Relaxed crystal structures

Ni2SnSb (P-6m2), relaxed in r2SCAN:
{"group": "P-6m2", "cell": {"a": 3.939, "c": 5.057}, "sites": [["Ni", "2g", 0, 0, 0.2528], ["Sn", "1c", "1/3", "2/3", 0], ["Sb", "1f", "2/3", "1/3", 0.5]]}

NiAuSnBi (P3m1), relaxed in r2SCAN:
{"group": "P3m1", "cell": {"a": 4.235, "c": 5.419}, "sites": [["Ni", "1a", 0, 0, 0], ["Au", "1a", 0, 0, 0.4849], ["Sn", "1b", "1/3", "2/3", 0.2083], ["Bi", "1c", "2/3", "1/3", 0.7876]]}

NiAuPbSn (P3m1), relaxed in r2SCAN:
{"group": "P3m1", "cell": {"a": 4.21, "c": 5.373}, "sites": [["Ni", "1a", 0, 0, 0], ["Au", "1a", 0, 0, 0.4858], ["Sn", "1b", "1/3", "2/3", 0.2084], ["Pb", "1c", "2/3", "1/3", 0.7808]]}

MgSn (Fm-3m), relaxed in r2SCAN:
{"group": "Fm-3m", "cell": {"a": 5.945}, "sites": [["Mg", "4a", 0, 0, 0], ["Sn", "4b", 0.5, 0.5, 0.5]]}

Ac2Ni2Sn (Immm), relaxed in r2SCAN:
{"group": "Immm", "cell": {"a": 4.461, "b": 5.966, "c": 9.183}, "sites": [["Ac", "4j", 0.5, 0, 0.2984], ["Ni", "4h", 0, 0.2045, 0.5], ["Sn", "2a", 0, 0, 0]]}

AcNiSn2 (Cmcm), relaxed in r2SCAN:
{"group": "Cmcm", "cell": {"a": 4.641, "b": 18.583, "c": 4.626}, "sites": [["Ac", "4c", 0, 0.1097, 0.25], ["Ni", "4c", 0, 0.3165, 0.25], ["Sn", "4c", 0, 0.4528, 0.25], ["Sn", "4c", 0, 0.7496, 0.25]]}

AcNiSn (Pnma), no spin, relaxed in r2SCAN:
{"group": "Pnma", "cell": {"a": 8.045, "b": 4.854, "c": 7.472}, "sites": [["Ac", "4c", 1.0334, 0.25, 0.6898], ["Sn", "4c", 0.1787, 0.25, 0.1016], ["Ni", "4c", 0.8292, 0.25, 0.0782]]}

NiAuSnBi (P21/m), no spin, relaxed in r2SCAN:
{"group": "P2_1/m", "cell": {"a": 7.409, "b": 4.23, "c": 5.366, "beta": 89.97}, "sites": [["Ni", "2e", 0.2436, 0.25, 0.0001], ["Au", "2e", 0.2197, 0.25, 0.4949], ["Sn", "2e", 0.9169, 0.25, 0.8057], ["Bi", "2e", 0.5826, 0.25, 0.2187]]}

NiAuSnBi (P21/m), relaxed in r2SCAN:
{"group": "P2_1/m", "cell": {"a": 7.409, "b": 4.23, "c": 5.366, "beta": 89.96}, "sites": [["Ni", "2e", 0.2435, 0.25, 0.0001], ["Au", "2e", 0.2197, 0.25, 0.4949], ["Sn", "2e", 0.9169, 0.25, 0.8056], ["Bi", "2e", 0.5826, 0.25, 0.2187]]}

AcNi2Sn2 (P4/nmm), relaxed in r2SCAN:
{"group": "P4/nmm", "origin": 2, "cell": {"a": 4.537, "c": 10.356}, "sites": [["Ac", "2c", 0.25, 0.25, 0.2591], ["Sn", "2a", 0.75, 0.25, 0], ["Ni", "2c", 0.25, 0.25, 0.8726], ["Ni", "2b", 0.75, 0.25, 0.5], ["Sn", "2c", 0.25, 0.25, 0.6195]]}

AcNi2Sn2 (P21/m), no spin, relaxed in r2SCAN:
{"group": "P2_1/m", "cell": {"a": 4.566, "b": 4.51, "c": 10.348, "beta": 88.16}, "sites": [["Ac", "2e", 0.2351, 0.25, 0.2593], ["Sn", "2e", 0.7515, 0.25, 0.0004], ["Ni", "2e", 0.2606, 0.25, 0.8719], ["Ni", "2e", 0.8059, 0.25, 0.4997], ["Sn", "2e", 0.2855, 0.25, 0.6171]]}

AcNi2Sn2 (P21/m), relaxed in r2SCAN:
{"group": "P2_1/m", "cell": {"a": 4.566, "b": 4.511, "c": 10.347, "beta": 88.16}, "sites": [["Ac", "2e", 0.2351, 0.25, 0.2593], ["Sn", "2e", 0.7515, 0.25, 0.0004], ["Ni", "2e", 0.2606, 0.25, 0.8719], ["Ni", "2e", 0.8059, 0.25, 0.4998], ["Sn", "2e", 0.2855, 0.25, 0.6171]]}

AcNi2Sn2 (P21/m), relaxed in PBEsol:
{"group": "P2_1/m", "cell": {"a": 4.54, "b": 4.466, "c": 10.211, "beta": 87.78}, "sites": [["Ac", "2e", 0.2312, 0.25, 0.2594], ["Sn", "2e", 0.7513, 0.25, 0.0003], ["Ni", "2e", 0.2625, 0.25, 0.8708], ["Ni", "2e", 0.8132, 0.25, 0.4998], ["Sn", "2e", 0.2926, 0.25, 0.6168]]}

AcNi2Sn2 (I4/mmm), relaxed in r2SCAN:
{"group": "I4/mmm", "cell": {"a": 4.547, "c": 10.574}, "sites": [["Ac", "2a", 0, 0, 0], ["Ni", "4d", 0, 0.5, 0.25], ["Sn", "4e", 0, 0, 0.3567]]}

AcNi2Sn2 (C2/m), relaxed in r2SCAN:
{"group": "I2/m", "cell": {"a": 4.689, "b": 4.431, "c": 10.509, "beta": 84.73}, "sites": [["Ac", "2a", 0, 0, 0], ["Ni", "4i", 0.5845, 0, 0.2493], ["Sn", "4i", 0.0532, 0, 0.3507]]}
